Relaxed crystal structures

CaPd3P (P4/nmm), relaxed in r2SCAN:
{"group": "P4/nmm", "origin": 2, "cell": {"a": 5.739, "c": 5.348}, "sites": [["Ca", "2a", 0.75, 0.25, 0], ["Pd", "2c", 0.25, 0.25, 0.147], ["Pd", "4e", 0, 0, 0.5], ["P", "2c", 0.25, 0.25, 0.7271]]}

CaMg7Pd (P312), relaxed in r2SCAN:
{"group": "P312", "cell": {"a": 5.45, "c": 7.729}, "sites": [["Ca", "1a", 0, 0, 0], ["Pd", "1c", "1/3", "2/3", 0], ["Mg", "1e", "2/3", "1/3", 0], ["Mg", "6l", 0.3433, 0.9899, 0.3299]]}

CaMg4Pd (Cmcm), relaxed in r2SCAN:
{"group": "Cmcm", "cell": {"a": 4.191, "b": 17.257, "c": 7.822}, "sites": [["Ca", "4c", 0, 0.1237, 0.25], ["Pd", "4c", 0, 0.7587, 0.25], ["Mg", "8f", 0, 0.3099, 0.0588], ["Mg", "4c", 0, 0.917, 0.25], ["Mg", "4b", 0, 0.5, 0]]}

CaMg4Pd (Pmma), relaxed in r2SCAN:
{"group": "Pmma", "cell": {"a": 8.749, "b": 4.246, "c": 7.583}, "sites": [["Ca", "2e", 0.25, 0, 0.4059], ["Pd", "2e", 0.25, 0, 0.8018], ["Mg", "2a", 0, 0, 0], ["Mg", "2f", 0.25, 0.5, 0.044], ["Mg", "4j", 0.065, 0.5, 0.701]]}

CaMg4Pd (Cmcm), relaxed in PBEsol:
{"group": "Cmcm", "cell": {"a": 4.374, "b": 10.291, "c": 11.92}, "sites": [["Ca", "4c", 0, 0.7394, 0.25], ["Pd", "4c", 0, 0.028, 0.25], ["Mg", "8f", 0, 0.4509, 0.375], ["Mg", "8f", 0, 0.1481, 0.4568]]}

CaMg3Pd2 (P6/mmm), relaxed in PBEsol:
{"group": "P6/mmm", "cell": {"a": 5.784, "c": 4.234}, "sites": [["Ca", "1a", 0, 0, 0], ["Pd", "2c", "1/3", "2/3", 0], ["Mg", "3g", 0.5, 0, 0.5]]}

CaPdZn4 (P-6m2), relaxed in PBEsol:
{"group": "P-6m2", "cell": {"a": 5.245, "c": 4.241}, "sites": [["Ca", "1a", 0, 0, 0], ["Pd", "1c", "1/3", "2/3", 0], ["Zn", "1e", "2/3", "1/3", 0], ["Zn", "3k", 0.4995, 0.5005, 0.5]]}

CaMg5Pd2 (Amm2), relaxed in PBEsol:
{"group": "Amm2", "cell": {"a": 8.098, "b": 4.161, "c": 10.02}, "sites": [["Ca", "2a", 0, 0, 0.444], ["Pd", "2a", 0, 0, 0.7368], ["Mg", "4c", 0.199, 0, 0.1521], ["Mg", "2b", 0.5, 0, 0.5578], ["Pd", "2b", 0.5, 0, 0.2646], ["Mg", "4c", 0.3153, 0, 0.849]]}

CaMg5Pd2 (Amm2), relaxed in r2SCAN:
{"group": "Amm2", "cell": {"a": 8.096, "b": 4.188, "c": 10.106}, "sites": [["Ca", "2a", 0, 0, 0.444], ["Pd", "2a", 0, 0, 0.7361], ["Mg", "4c", 0.2002, 0, 0.1524], ["Mg", "2b", 0.5, 0, 0.5574], ["Pd", "2b", 0.5, 0, 0.2666], ["Mg", "4c", 0.3159, 0, 0.8482]]}

CaMg4Pd (Cmcm), relaxed in r2SCAN:
{"group": "Cmcm", "cell": {"a": 4.379, "b": 10.422, "c": 11.955}, "sites": [["Ca", "4c", 0, 0.739, 0.25], ["Pd", "4c", 0, 0.0267, 0.25], ["Mg", "8f", 0, 0.4506, 0.3753], ["Mg", "8f", 0, 0.147, 0.4573]]}
